Relaxed structures from a DFT study of an O vacancy near the interface of amorphous HfO2 on amorphous Al2O3

They can include metastable forms and reference structures, such as a clean host or a free molecule. Learned potentials proposed many of the starting structures, and made any amorphous part.

A reaction's end (Al52HHf40O157, charge +1), relaxed in r2SCAN:
250
Lattice="11 0 0 0 11 0 0 0 23.3476" pbc="T T T"
Al 7.758 5.715 0.038
Al 3.291 7.263 0.076
O 0.755 4.563 0.164
Hf 10.981 6.608 0.265
O 2.294 0.256 0.444
Hf 1.163 9.536 0.357
Hf 4.824 2.274 0.481
O 9.73 3.026 0.493
O 3.71 5.584 0.616
O 7.019 7.223 0.669
Hf 8.202 1.804 0.797
Hf 4.498 10.029 1.044
Hf 7.978 8.934 1.112
O 1.66 7.699 1.237
O 9.931 8.197 1.169
O 4.391 7.898 1.398
O 8.56 10.945 1.449
O 1.017 2.038 1.633
O 7.481 4.971 1.637
Hf 5.359 5.865 1.887
O 6.266 9.818 1.905
O 4.343 1.104 1.993
O 5.058 3.772 1.961
O 10.165 5.653 2.016
Hf 0.07 3.833 2.178
O 0.705 10.002 2.291
O 6.991 1.74 2.532
O 3.256 9.954 2.622
Hf 2.318 0.796 2.738
O 1.647 4.464 3.061
Hf 2.864 8 3.129
Hf 10.611 8.436 3.138
O 8.416 9.064 3.189
Hf 8.43 5.278 3.385
O 3.898 6.297 3.361
Hf 7.365 10.924 3.423
O 9.553 3.492 3.544
O 6.582 6.474 3.521
Hf 5.314 2.652 3.676
O 1.113 7.283 3.758
O 3.496 1.855 4.123
O 9.417 6.995 4.168
O 7.091 3.946 4.35
O 1.266 0.902 4.434
O 8.998 0.592 4.45
O 4.539 4.239 4.619
Hf 2.647 5.131 4.64
Hf 7.476 7.944 4.756
O 6.379 9.76 4.787
O 3.237 8.544 4.983
O 10.741 9.201 4.988
O 6.497 1.517 5.087
Hf 8.424 2.519 5.074
Hf 10.786 0.137 5.487
O 1.916 3.497 5.562
Hf 5.741 5.56 5.651
O 7.779 6.021 5.711
O 5.782 7.581 5.902
O 1.371 6.043 6.046
Hf 10.591 7.182 6.04
O 4.203 0.261 6.064
Hf 2.657 1.626 6.1
O 10.088 5.076 6.087
Hf 4.664 9.281 6.06
O 10.307 2.1 6.187
O 8.594 8.585 6.246
O 3.843 5.833 6.501
O 1.443 0.023 6.809
O 8.115 3.182 6.919
O 4.376 2.812 6.958
Hf 0.656 4.124 7.01
Hf 5.676 1.232 7.174
O 0.958 8.215 7.289
O 7.756 0.823 7.443
O 9.927 10.631 7.414
O 6.322 5.033 7.526
Hf 8.466 5.12 7.473
Hf 7.946 9.833 7.579
Hf 2.58 6.953 7.676
O 5.901 10.125 7.702
O 1.636 2.43 7.827
O 9.661 6.906 7.829
O 3.722 8.698 7.861
Hf 9.441 1.788 8.084
O 10.098 3.799 8.404
O 1.506 5.335 8.404
Hf 0.683 9.937 8.35
Hf 4.9 4.045 8.582
O 3.901 0.8 8.66
O 6.031 2.363 8.879
O 4.133 5.905 9.283
O 0.031 0.826 9.359
O 8.422 9.223 9.358
Hf 4.311 9.938 9.431
O 8.419 5.48 9.523
Hf 2.233 1.667 9.614
O 3.225 3.515 9.668
O 2.152 10.345 9.741
Hf 9.475 7.318 9.84
O 2.25 7.313 9.918
O 0.023 8.683 9.896
O 8.877 2.17 9.981
O 5.813 8.456 10.007
Hf 2.207 5.224 10.284
O 5.902 10.947 10.41
O 0.838 3.746 10.547
Hf 9.638 4.034 10.493
O 5.662 3.992 10.726
Hf 5.617 1.898 10.822
Hf 4.557 7.135 10.852
O 10.593 6.027 10.976
Hf 7.283 9.586 11.055
O 3.742 1.499 11.241
O 3.661 8.956 11.239
Hf 10.234 0.821 11.282
Hf 1.546 8.877 11.338
O 8.421 7.85 11.476
O 1.316 1.422 11.595
O 8.301 0.234 11.753
O 8.312 4.43 11.999
Al 6.587 4.762 11.956
O 3.225 5.943 11.988
O 6.178 6.491 11.982
O 10.2 2.684 12.095
O 0.01 10.093 12.094
Al 0.909 3.153 12.231
O 6.518 2.03 12.633
Al 2.771 1.177 12.723
Al 10.772 6.252 12.742
O 1.134 7.432 12.821
Al 7.518 7.308 12.948
O 6.865 9.064 12.989
O 0.681 4.759 13.1
O 2.141 10.436 13.234
Al 8.165 1.296 13.299
O 2.272 2.878 13.379
O 9.099 6.312 13.534
O 4.288 0.573 13.606
Al 2.725 6.583 13.606
O 9.865 0.716 13.669
O 6.623 4.546 13.741
Al 8.408 4.513 13.92
Al 0.359 10.644 13.872
O 3.54 8.155 14
Al 5.667 1.484 14.1
O 8.659 2.783 14.265
Al 3.595 9.98 14.259
O 4.384 5.805 14.409
O 7.05 0.431 14.502
Al 1.55 4.075 14.691
O 6.755 7.25 14.709
Al 6.832 9.665 14.66
O 0.886 1.177 14.916
Al 10.247 2.095 14.906
Al 5.402 4.525 14.954
Al 4.899 7.463 14.989
O 1.978 5.824 15.091
O 10.812 9.604 15.197
O 5.272 2.737 15.305
O 5.178 9.434 15.298
O 10.854 3.794 15.35
O 8.205 9.127 15.643
O 8.448 5.184 15.742
O 3.113 10.823 15.775
Al 8.197 7.251 15.863
O 2.428 3.2 16.01
Al 2.218 1.353 16.052
O 9.969 7.067 16.213
O 9.655 1.183 16.303
Al 9.32 10.383 16.339
Al 10.277 5.192 16.408
H 5.985 4.923 16.532
Al 0.064 8.433 16.497
O 4.278 7.171 16.652
Al 2.332 6.256 16.836
Al 4.32 10.277 17.014
Al 5.58 2.293 17.053
O 7.276 2.877 17.232
O 1.641 7.929 17.159
Al 7.706 4.672 17.295
O 0.734 5.533 17.35
O 5.41 0.62 17.393
O 7.282 7.002 17.444
Al 8.509 1.643 17.517
O 10.364 9.693 17.622
O 8.015 10.962 17.589
O 2.594 1.548 17.759
Al 2.623 3.372 17.811
Al 5.543 7.517 17.815
O 9.554 4.446 17.935
O 5.45 9.234 17.995
O 4.581 3.263 18.083
O 3.141 5.187 18.061
O 2.94 10.089 18.228
Al 6.765 10.277 18.602
Al 2.069 8.685 18.702
Al 4.741 4.859 18.783
O 1.134 3.52 18.878
Al 0.18 5.042 19.008
O 9.101 2.054 19.098
O 7.489 5.029 19.052
O 5.299 6.489 19.21
Al 10.683 10.407 19.218
Al 2.708 0.546 19.278
Al 7.9 6.942 19.266
O 7.543 8.838 19.426
O 9.605 6.908 19.535
O 0.858 0.663 19.553
Al 8.799 3.83 19.578
O 0.636 9.011 19.695
O 1.01 6.319 19.982
O 3.025 7.958 19.963
O 6.684 0.402 20.062
Al 0.97 2.345 20.174
O 2.749 2.09 20.256
O 9.421 10.761 20.375
Al 8.23 1.261 20.495
O 10.268 4.199 20.532
O 5.105 4.384 20.498
Al 10.882 7.605 20.46
O 3.748 10.7 20.58
O 7.815 3.03 20.838
Al 2.564 6.41 20.822
O 7.188 6.981 20.993
Al 3.706 3.199 21.137
Al 5.652 6.1 21.09
Al 7.187 8.726 21.147
O 2.723 4.67 21.165
Al 3.932 8.94 21.165
Al 5.304 0.295 21.279
O 5.126 2.163 21.487
O 5.62 9.382 21.501
Al 6.384 3.473 21.65
O 4.267 7.009 21.763
O 0.507 2.432 21.918
Al 9.434 10.562 22.117
O 10.962 8.16 22.178
O 8.421 0.99 22.281
Al 10.391 3.903 22.356
O 6.398 5.089 22.433
O 8.278 9.272 22.436
O 1.882 6.511 22.499
O 9.417 5.536 22.732
O 3.107 9.034 22.823
O 10.921 10.956 22.932
O 3.204 3.073 22.966
Al 2.48 4.741 22.982
O 5.254 0.349 23.082
Al 0.977 1.407 23.306
O 6.697 2.767 23.314

A reaction's end (Al52HHf40O157, charge +1), relaxed in r2SCAN:
250
Lattice="11 0 0 0 11 0 0 0 23.3476" pbc="T T T"
Al 7.702 5.724 0.026
Al 3.462 7.249 0.006
O 0.733 4.587 0.185
Hf 10.927 6.597 0.293
O 2.268 0.247 0.438
Hf 1.114 9.536 0.369
Hf 4.808 2.3 0.48
O 9.702 3.042 0.561
O 3.769 5.588 0.616
O 6.864 7.201 0.664
Hf 8.157 1.826 0.806
Hf 7.859 8.922 1.105
Hf 4.419 10.074 1.058
O 9.694 8.053 1.173
O 4.292 7.918 1.449
O 8.463 10.934 1.398
O 1.287 7.751 1.478
O 0.999 2.039 1.634
O 7.474 4.995 1.645
Hf 5.384 5.855 1.923
O 6.168 9.817 1.944
O 4.291 1.091 1.975
O 5.061 3.766 1.985
O 10.173 5.636 2.065
Hf 0.052 3.816 2.195
O 0.512 10.075 2.24
O 6.955 1.74 2.533
O 3.1 9.933 2.598
Hf 2.287 0.817 2.73
O 1.675 4.441 3.032
Hf 10.624 8.358 3.025
Hf 2.826 7.978 3.185
O 8.377 9.076 3.169
Hf 8.438 5.287 3.41
O 3.886 6.296 3.385
Hf 7.338 10.909 3.42
O 6.578 6.469 3.541
O 9.549 3.486 3.564
Hf 5.329 2.645 3.698
O 1.103 7.243 3.953
O 3.509 1.836 4.124
O 9.415 7.018 4.144
O 8.995 0.561 4.424
O 1.264 0.89 4.426
O 7.088 3.929 4.362
O 4.562 4.25 4.617
Hf 2.672 5.063 4.603
Hf 7.51 7.955 4.756
O 6.355 9.747 4.781
O 10.755 9.154 4.927
O 3.294 8.549 4.992
O 6.505 1.496 5.093
Hf 8.444 2.484 5.066
Hf 10.785 0.077 5.447
O 1.91 3.459 5.534
O 7.851 5.992 5.646
Hf 5.815 5.537 5.652
Hf 10.822 7.186 5.946
O 5.799 7.538 5.913
O 10.245 5.107 6.047
O 4.203 0.237 6.134
Hf 2.658 1.593 6.073
O 10.333 2.038 6.139
O 1.573 6.013 6.106
Hf 4.718 9.273 6.085
O 8.553 8.639 6.25
O 3.989 5.612 6.741
O 1.465 10.99 6.772
O 4.378 2.776 6.89
O 8.22 3.202 6.886
Hf 0.763 4.141 7.04
Hf 5.702 1.246 7.191
O 1.094 8.202 7.281
O 7.803 0.84 7.433
Hf 8.589 5.155 7.406
O 9.976 10.612 7.417
O 6.463 5.034 7.516
Hf 7.988 9.848 7.616
O 5.947 10.135 7.728
O 1.684 2.401 7.819
Hf 2.707 6.918 7.766
O 9.77 6.952 7.763
O 3.805 8.679 7.903
Hf 9.518 1.764 8.034
Hf 0.755 9.923 8.336
O 10.181 3.784 8.363
Hf 4.876 4.143 8.421
O 1.528 5.36 8.475
O 4.054 0.874 8.801
O 6.08 2.483 8.794
O 4.156 5.938 9.309
O 0.099 0.806 9.359
O 8.53 5.499 9.446
O 8.482 9.181 9.382
Hf 4.384 9.96 9.464
O 3.293 3.509 9.614
Hf 2.23 1.689 9.662
O 2.22 10.365 9.715
Hf 9.56 7.307 9.795
O 8.979 2.137 9.948
O 0.108 8.661 9.883
O 2.327 7.307 9.992
O 5.859 8.457 10.037
Hf 2.272 5.179 10.328
Hf 9.688 4.023 10.398
O 0.952 3.626 10.517
O 5.968 10.959 10.463
Hf 5.511 1.947 10.683
O 5.565 4.023 10.715
O 10.676 5.947 10.932
Hf 4.567 7.164 10.886
Hf 7.339 9.55 11.062
Hf 10.256 0.836 11.274
O 3.682 1.514 11.287
O 3.705 8.995 11.268
Hf 1.583 8.885 11.36
O 8.528 7.786 11.502
O 8.338 0.216 11.734
O 1.285 1.377 11.655
O 8.192 4.327 11.766
Al 6.486 4.75 11.947
O 3.294 5.909 12.014
O 6.203 6.502 12.01
O 10.209 2.765 12.095
O 0.014 10.074 12.082
Al 0.944 3.125 12.24
O 6.471 2.042 12.524
Al 10.851 6.19 12.696
Al 2.759 1.145 12.772
O 1.158 7.413 12.799
Al 7.597 7.244 12.96
O 6.967 9.013 12.997
O 0.804 4.744 13.06
Al 8.139 1.275 13.227
O 2.136 10.406 13.275
O 2.271 2.829 13.418
Al 8.496 4.32 13.521
O 9.188 6.045 13.472
O 4.271 0.566 13.646
O 9.874 0.73 13.634
Al 2.776 6.559 13.609
O 6.72 4.553 13.741
Al 0.343 10.63 13.865
Al 5.635 1.557 14.021
O 3.529 8.141 13.995
O 8.653 2.74 14.203
Al 3.616 9.957 14.296
O 7.016 0.499 14.431
O 4.501 5.837 14.418
Al 6.83 9.766 14.582
Al 1.567 4.068 14.704
O 6.958 7.177 14.76
O 0.861 1.148 14.942
Al 10.247 2.106 14.884
Al 4.923 7.496 14.991
Al 5.527 4.583 15.065
O 2.043 5.807 15.074
O 5.238 9.363 15.182
O 10.771 9.621 15.212
O 5.281 2.754 15.291
O 10.835 3.824 15.324
H 7.964 5.603 15.279
O 8.16 9.332 15.662
O 3.113 10.794 15.822
O 8.41 5.05 15.947
O 2.403 3.165 16.02
Al 2.184 1.336 16.077
Al 8.139 7.614 16.06
O 9.622 1.266 16.305
O 9.848 7.13 16.251
Al 9.328 10.491 16.381
Al 10.245 5.184 16.481
Al 0.025 8.464 16.522
O 4.202 7.255 16.636
Al 2.372 6.319 16.802
Al 5.527 2.313 17.054
O 1.605 7.983 17.178
Al 4.162 10.395 17.206
O 7.21 2.877 17.32
Al 7.201 4.721 17.282
O 0.754 5.627 17.297
O 5.393 0.636 17.439
Al 8.492 1.709 17.547
O 7.179 7.197 17.485
O 8.003 0.03 17.629
O 10.344 9.745 17.645
O 2.556 1.528 17.788
Al 2.636 3.369 17.805
Al 5.424 7.592 17.848
O 3.143 5.201 17.987
O 4.491 3.193 18.138
O 9.749 4.475 18.061
O 5.314 9.305 18.052
O 2.792 10.146 18.337
Al 6.678 10.377 18.587
Al 4.754 4.873 18.659
Al 1.968 8.705 18.753
O 1.208 3.574 18.881
Al 0.256 5.063 18.959
O 7.548 5.129 19
O 9.125 2.079 19.111
O 5.229 6.524 19.208
Al 7.851 7.027 19.264
Al 10.613 10.467 19.259
Al 2.569 0.62 19.376
O 7.452 8.932 19.416
Al 8.844 3.891 19.531
O 0.739 0.765 19.594
O 9.535 7.056 19.583
O 0.567 9.073 19.761
O 0.953 6.359 20.035
O 2.951 8 20.009
O 6.629 0.473 20.076
Al 0.84 2.477 20.222
O 2.635 2.136 20.348
O 5.069 4.404 20.435
O 9.34 10.779 20.405
Al 8.199 1.316 20.487
Al 10.822 7.659 20.516
O 10.342 4.098 20.569
O 3.674 10.764 20.629
O 7.786 3.097 20.774
Al 2.513 6.457 20.882
Al 5.628 6.106 21.026
O 7.131 7.041 20.974
Al 3.661 3.255 21.132
Al 7.123 8.787 21.128
O 2.687 4.732 21.229
Al 3.872 9.011 21.168
Al 5.257 0.345 21.29
O 5.075 2.206 21.503
O 5.556 9.433 21.498
Al 6.354 3.498 21.608
O 4.272 7.032 21.737
O 0.469 2.432 21.997
O 10.946 8.177 22.244
Al 9.359 10.602 22.151
O 8.399 1.066 22.278
Al 10.365 3.887 22.404
O 6.374 5.106 22.378
O 8.201 9.303 22.442
O 1.912 6.588 22.626
O 9.369 5.514 22.741
O 3.083 9.017 22.861
O 10.882 10.944 22.932
O 3.189 3.108 23
Al 2.47 4.766 23.043
O 5.233 0.371 23.095
Al 0.949 1.384 23.319
O 6.678 2.805 23.296

A reaction's end (Al52HHf40O157, charge +1), relaxed in HSE06:
250
Lattice="11 0 0 0 11 0 0 0 23.3476" pbc="T T T"
Al 7.752 5.709 0.036
Al 3.286 7.267 0.07
O 0.754 4.566 0.163
Hf 10.975 6.607 0.262
O 2.26 0.265 0.434
Hf 1.152 9.54 0.359
Hf 4.819 2.276 0.472
O 9.734 3.009 0.489
O 3.71 5.59 0.607
O 7.027 7.222 0.661
Hf 8.193 1.8 0.785
Hf 4.497 10.032 1.036
Hf 7.974 8.932 1.102
O 1.653 7.703 1.226
O 9.929 8.196 1.167
O 4.384 7.896 1.396
O 8.546 10.946 1.446
O 1.007 2.041 1.64
O 7.463 4.974 1.633
Hf 5.345 5.859 1.892
O 6.265 9.817 1.895
O 4.322 1.092 1.969
O 5.048 3.765 1.963
O 10.153 5.649 2.008
Hf 0.07 3.839 2.179
O 0.687 10.004 2.285
O 6.977 1.732 2.519
O 3.231 9.949 2.587
Hf 2.316 0.796 2.729
O 1.63 4.468 3.082
Hf 2.86 7.999 3.116
Hf 10.6 8.446 3.139
O 8.411 9.061 3.179
Hf 8.422 5.279 3.375
O 3.884 6.29 3.351
Hf 7.37 10.922 3.415
O 9.549 3.502 3.543
O 6.579 6.47 3.524
Hf 5.325 2.655 3.681
O 1.108 7.307 3.756
O 3.509 1.847 4.118
O 9.414 6.995 4.167
O 7.096 3.94 4.344
O 9.004 0.6 4.439
O 1.28 0.896 4.438
O 4.55 4.243 4.622
Hf 2.658 5.124 4.65
Hf 7.482 7.941 4.756
O 6.389 9.757 4.78
O 3.269 8.564 4.951
O 10.732 9.203 4.989
O 6.511 1.517 5.083
Hf 8.431 2.518 5.073
Hf 10.793 0.137 5.485
O 1.928 3.495 5.574
Hf 5.749 5.563 5.658
O 7.785 6.015 5.709
O 5.798 7.582 5.905
O 1.377 6.043 6.047
Hf 10.595 7.183 6.042
O 4.213 0.263 6.082
Hf 2.664 1.621 6.093
O 10.102 5.082 6.106
Hf 4.678 9.28 6.055
O 10.309 2.09 6.185
O 8.591 8.586 6.248
O 3.847 5.852 6.487
O 1.442 0.022 6.807
O 8.134 3.179 6.92
O 4.395 2.807 6.972
Hf 0.67 4.121 7.021
Hf 5.682 1.228 7.19
O 0.963 8.213 7.29
O 9.931 10.633 7.413
O 7.762 0.819 7.459
O 6.33 5.026 7.526
Hf 8.48 5.119 7.473
Hf 7.955 9.832 7.584
Hf 2.581 6.955 7.675
O 5.912 10.12 7.702
O 1.649 2.419 7.829
O 9.659 6.912 7.831
O 3.731 8.693 7.852
Hf 9.451 1.788 8.086
O 10.111 3.794 8.408
O 1.532 5.327 8.402
Hf 0.686 9.94 8.352
Hf 4.923 4.037 8.599
O 3.925 0.796 8.685
O 6.044 2.355 8.896
O 4.154 5.891 9.301
O 0.043 0.812 9.364
O 8.423 9.214 9.363
Hf 4.321 9.926 9.432
O 8.438 5.476 9.521
Hf 2.248 1.659 9.621
O 3.243 3.503 9.67
O 2.162 10.337 9.735
Hf 9.478 7.315 9.843
O 2.266 7.3 9.911
O 0.034 8.678 9.896
O 8.915 2.164 9.989
O 5.815 8.454 10.016
Hf 2.236 5.217 10.281
O 5.901 10.936 10.428
Hf 9.654 4.037 10.501
O 0.856 3.757 10.56
O 5.672 3.978 10.739
Hf 5.609 1.885 10.832
Hf 4.565 7.132 10.863
O 10.585 6.026 10.986
Hf 7.291 9.581 11.063
O 3.659 8.946 11.236
Hf 10.244 0.83 11.292
O 3.736 1.495 11.257
Hf 1.549 8.871 11.335
O 8.426 7.847 11.48
O 1.321 1.426 11.596
O 8.309 0.232 11.755
O 8.317 4.425 12.001
Al 6.597 4.755 11.961
O 3.231 5.945 11.992
O 6.189 6.483 11.982
O 10.214 2.695 12.099
O 0.026 10.095 12.099
Al 0.917 3.157 12.238
O 6.516 2.02 12.639
Al 2.767 1.177 12.737
Al 10.777 6.247 12.747
O 1.136 7.427 12.819
Al 7.526 7.298 12.951
O 6.877 9.053 12.992
O 0.691 4.761 13.11
Al 8.163 1.289 13.3
O 2.144 10.444 13.252
O 2.263 2.871 13.393
O 9.105 6.303 13.538
O 4.286 0.578 13.619
Al 2.726 6.581 13.611
O 9.873 0.723 13.659
O 6.63 4.547 13.743
Al 8.414 4.509 13.918
Al 0.361 10.646 13.878
O 3.536 8.155 14.006
Al 5.67 1.48 14.108
O 8.659 2.778 14.26
Al 3.597 9.983 14.271
O 4.391 5.808 14.412
O 7.051 0.42 14.498
Al 1.542 4.072 14.7
O 6.758 7.254 14.712
Al 6.832 9.653 14.659
O 0.877 1.173 14.931
Al 10.243 2.094 14.903
Al 5.412 4.532 14.955
Al 4.896 7.465 14.993
O 1.984 5.819 15.096
O 10.803 9.607 15.2
O 5.279 2.743 15.303
O 10.844 3.795 15.349
O 5.176 9.432 15.291
O 8.447 5.184 15.748
O 8.202 9.126 15.651
O 3.116 10.829 15.784
Al 8.194 7.252 15.869
O 2.417 3.195 16.016
Al 2.213 1.354 16.057
O 9.964 7.069 16.215
O 9.636 1.183 16.294
Al 9.315 10.384 16.339
Al 10.27 5.193 16.41
H 5.98 4.928 16.539
Al 0.054 8.438 16.5
O 4.282 7.172 16.654
Al 2.321 6.256 16.838
Al 4.315 10.291 17.023
Al 5.575 2.303 17.052
O 7.271 2.884 17.236
O 1.631 7.929 17.162
Al 7.708 4.676 17.302
O 5.408 0.631 17.392
O 0.725 5.533 17.35
O 7.28 6.999 17.446
Al 8.498 1.643 17.513
O 10.365 9.704 17.621
O 8.01 10.963 17.59
O 2.588 1.549 17.763
Al 2.617 3.372 17.812
Al 5.544 7.522 17.813
O 9.552 4.448 17.939
O 5.447 9.241 17.987
O 4.572 3.272 18.074
O 3.13 5.187 18.056
O 2.933 10.092 18.231
Al 6.761 10.278 18.599
Al 2.059 8.69 18.702
Al 4.728 4.865 18.775
O 1.131 3.521 18.88
Al 0.177 5.04 19.009
O 9.091 2.054 19.091
O 7.493 5.032 19.054
O 5.292 6.488 19.202
Al 10.68 10.414 19.217
Al 2.699 0.55 19.28
Al 7.895 6.94 19.267
O 7.531 8.838 19.419
O 9.597 6.912 19.544
O 0.855 0.668 19.559
Al 8.797 3.829 19.576
O 0.625 9.013 19.692
O 1.004 6.322 19.98
O 3.011 7.966 19.967
O 6.677 0.399 20.059
Al 0.971 2.35 20.179
O 2.747 2.096 20.254
O 9.415 10.766 20.368
Al 8.221 1.262 20.486
O 10.266 4.191 20.533
O 5.098 4.387 20.489
Al 10.877 7.606 20.458
O 3.741 10.704 20.576
O 7.808 3.027 20.829
Al 2.558 6.418 20.821
O 7.173 6.988 20.984
Al 3.703 3.208 21.133
Al 5.645 6.101 21.081
Al 7.174 8.73 21.137
O 2.721 4.679 21.159
Al 3.923 8.945 21.163
Al 5.296 0.297 21.271
O 5.121 2.168 21.482
O 5.61 9.387 21.493
Al 6.38 3.475 21.64
O 4.259 7.013 21.754
O 0.504 2.432 21.92
Al 9.418 10.565 22.107
O 10.955 8.151 22.175
O 8.41 0.99 22.272
Al 10.389 3.901 22.358
O 6.4 5.09 22.415
O 8.266 9.275 22.425
O 1.878 6.512 22.497
O 9.412 5.525 22.735
O 3.105 9.039 22.823
O 10.897 10.951 22.933
O 3.216 3.092 22.957
Al 2.479 4.749 22.973
O 5.242 0.353 23.07
Al 0.937 1.407 23.316
O 6.691 2.769 23.305

A reaction's end (Al52HHf40O157, charge +1), relaxed in HSE06:
250
Lattice="11 0 0 0 11 0 0 0 23.3476" pbc="T T T"
Al 7.752 5.705 0.021
O 0.764 4.563 0.149
Al 3.288 7.266 0.065
Hf 10.983 6.604 0.25
O 2.261 0.268 0.43
Hf 1.161 9.543 0.36
Hf 4.831 2.284 0.457
O 9.741 3.01 0.485
O 3.71 5.591 0.609
O 7.034 7.219 0.657
Hf 8.201 1.803 0.78
Hf 4.507 10.036 1.026
Hf 7.982 8.928 1.098
O 1.661 7.701 1.214
O 9.938 8.197 1.167
O 4.389 7.899 1.39
O 8.552 10.946 1.443
O 1.01 2.039 1.636
O 7.471 4.971 1.623
Hf 5.349 5.863 1.884
O 6.272 9.817 1.896
O 4.324 1.106 1.96
O 5.061 3.772 1.959
O 10.157 5.647 1.999
Hf 0.077 3.84 2.173
O 0.698 10.002 2.285
O 6.986 1.736 2.521
O 3.239 9.957 2.575
Hf 2.327 0.806 2.727
O 1.633 4.464 3.085
Hf 2.87 8.006 3.105
Hf 10.611 8.444 3.139
O 8.421 9.063 3.177
Hf 8.428 5.281 3.356
O 3.892 6.297 3.351
Hf 7.388 10.927 3.406
O 9.557 3.508 3.543
O 6.593 6.477 3.518
Hf 5.328 2.667 3.68
O 1.123 7.303 3.745
O 3.514 1.861 4.118
O 9.421 6.992 4.168
O 7.107 3.957 4.344
O 9.006 0.618 4.449
O 1.287 0.913 4.44
O 4.552 4.253 4.628
Hf 2.653 5.141 4.649
Hf 7.487 7.944 4.754
O 6.418 9.778 4.796
O 3.273 8.593 4.934
O 10.744 9.219 4.98
O 6.512 1.548 5.103
Hf 8.433 2.538 5.085
Hf 10.796 0.155 5.485
O 1.931 3.514 5.591
Hf 5.745 5.577 5.666
O 7.777 6.036 5.737
O 5.795 7.601 5.892
Hf 4.679 9.302 6.046
O 4.219 0.288 6.075
Hf 2.663 1.638 6.099
O 10.089 5.091 6.126
O 1.363 6.056 6.052
Hf 10.569 7.192 6.052
O 10.308 2.111 6.208
O 8.617 8.585 6.239
O 3.837 5.889 6.472
O 1.441 0.041 6.815
O 8.132 3.199 6.937
O 4.394 2.835 6.992
Hf 0.663 4.138 7.036
Hf 5.681 1.252 7.197
O 0.944 8.226 7.295
O 9.929 10.655 7.399
O 7.761 0.85 7.482
O 6.314 5.036 7.538
Hf 8.466 5.131 7.496
Hf 7.954 9.86 7.546
Hf 2.568 6.971 7.663
O 5.909 10.141 7.691
O 1.643 2.438 7.848
O 9.642 6.914 7.846
O 3.718 8.712 7.834
Hf 9.447 1.824 8.113
O 10.111 3.826 8.446
O 1.535 5.346 8.415
Hf 0.665 9.957 8.352
Hf 4.926 4.04 8.625
O 3.901 0.809 8.659
O 6.031 2.361 8.928
O 4.166 5.89 9.317
O 8.428 9.269 9.324
O 0.017 0.828 9.375
Hf 4.304 9.943 9.412
Hf 2.254 1.652 9.618
O 8.42 5.479 9.556
O 3.231 3.51 9.699
O 2.15 10.362 9.729
Hf 9.466 7.355 9.838
O 2.294 7.314 9.927
O 0.037 8.69 9.898
O 8.908 2.225 10.026
O 5.79 8.469 9.983
Hf 2.255 5.231 10.293
O 5.878 10.968 10.391
O 0.794 3.872 10.618
Hf 9.631 4.099 10.556
O 5.709 3.98 10.793
Hf 5.615 1.903 10.877
Hf 4.542 7.165 10.861
Hf 7.263 9.624 11.006
O 10.498 6.117 11.069
O 3.661 8.987 11.228
Hf 10.245 0.865 11.308
O 3.734 1.501 11.264
Hf 1.561 8.897 11.345
O 8.307 7.864 11.379
O 1.305 1.494 11.597
O 8.321 0.229 11.748
O 3.235 5.945 12.014
O 6.132 6.496 12.01
Al 6.552 4.785 12.061
O 0.039 10.116 12.083
O 10.174 2.721 12.154
O 8.332 4.575 12.177
Al 0.867 3.232 12.276
Al 2.752 1.222 12.746
O 6.543 1.987 12.671
Al 10.759 6.369 12.813
O 1.176 7.473 12.837
Al 7.458 7.391 12.875
O 6.815 9.119 12.933
O 0.584 4.824 13.177
O 2.167 10.445 13.215
Al 8.154 1.177 13.336
O 2.24 2.941 13.382
O 4.269 0.624 13.643
Al 2.769 6.588 13.64
O 9.112 6.791 13.633
O 9.886 0.669 13.675
O 6.547 4.474 13.821
Al 0.397 10.615 13.867
Al 8.293 4.292 13.991
O 3.572 8.172 14
Al 5.675 1.491 14.154
O 8.626 2.636 14.346
Al 3.614 9.998 14.263
O 7.026 0.371 14.524
O 4.423 5.83 14.504
Al 1.553 4.075 14.723
O 6.767 7.323 14.656
Al 6.836 9.597 14.655
O 0.926 1.15 14.886
Al 10.28 2.027 14.918
Al 4.906 7.492 15.035
O 1.997 5.818 15.102
Al 5.457 4.59 15.199
O 10.896 9.565 15.203
Al 8.503 7.241 15.349
O 5.191 9.424 15.336
O 5.282 2.716 15.373
O 10.873 3.714 15.367
O 8.319 9.103 15.503
O 8.532 5.142 15.639
O 3.118 10.817 15.782
O 2.438 3.175 16.02
Al 2.227 1.347 16.058
O 10.06 7.009 16.193
O 9.725 1.107 16.324
Al 9.367 10.321 16.317
Al 10.327 5.128 16.413
Al 0.112 8.4 16.51
O 4.194 7.251 16.687
Al 2.379 6.237 16.846
H 6.746 6.309 16.981
Al 4.278 10.295 17.05
Al 5.591 2.252 17.087
O 7.317 2.74 17.24
Al 7.694 4.5 17.186
O 1.643 7.881 17.205
O 5.441 0.577 17.422
O 0.777 5.473 17.358
O 7.11 7.15 17.397
Al 8.563 1.543 17.527
O 10.393 9.649 17.622
O 8.035 10.876 17.559
O 2.594 1.523 17.766
Al 2.674 3.349 17.821
O 9.564 4.357 17.874
Al 5.366 7.603 17.922
O 3.228 5.141 18.002
O 5.345 9.288 18.108
O 4.581 3.159 18.158
O 2.874 10.088 18.228
Al 4.898 4.826 18.646
Al 6.735 10.294 18.583
Al 2.044 8.674 18.722
O 1.187 3.499 18.9
O 7.528 5.05 18.935
Al 0.235 5.001 19.014
O 9.132 2.013 19.096
O 5.281 6.484 19.234
Al 7.868 6.93 19.246
Al 10.683 10.386 19.218
Al 2.693 0.534 19.291
O 7.495 8.815 19.396
Al 8.818 3.82 19.52
O 9.576 6.917 19.509
O 0.849 0.649 19.565
O 0.624 8.995 19.722
O 1.014 6.315 19.971
O 3.037 7.959 19.956
O 6.695 0.397 20.055
Al 0.982 2.323 20.186
O 2.747 2.059 20.29
O 5.157 4.374 20.445
Al 10.857 7.578 20.448
O 9.409 10.733 20.361
Al 8.235 1.258 20.483
O 10.275 4.194 20.501
O 3.759 10.687 20.565
O 7.819 3.04 20.784
Al 2.579 6.412 20.809
O 7.178 6.963 20.976
Al 3.737 3.211 21.083
O 2.76 4.682 21.145
Al 5.633 6.083 21.075
Al 7.178 8.712 21.124
Al 3.938 8.94 21.164
Al 5.308 0.294 21.263
O 5.14 2.163 21.468
O 5.623 9.382 21.504
Al 6.394 3.475 21.614
O 4.266 7.016 21.761
O 0.493 2.429 21.916
Al 9.422 10.552 22.099
O 10.932 8.121 22.166
O 8.432 0.995 22.263
Al 10.39 3.901 22.344
O 6.388 5.082 22.421
O 8.264 9.269 22.42
O 1.886 6.507 22.482
O 9.414 5.513 22.723
O 3.108 9.041 22.819
O 3.236 3.095 22.937
O 10.902 10.941 22.925
Al 2.495 4.743 22.956
O 5.25 0.357 23.064
Al 0.935 1.405 23.311
O 6.709 2.766 23.286
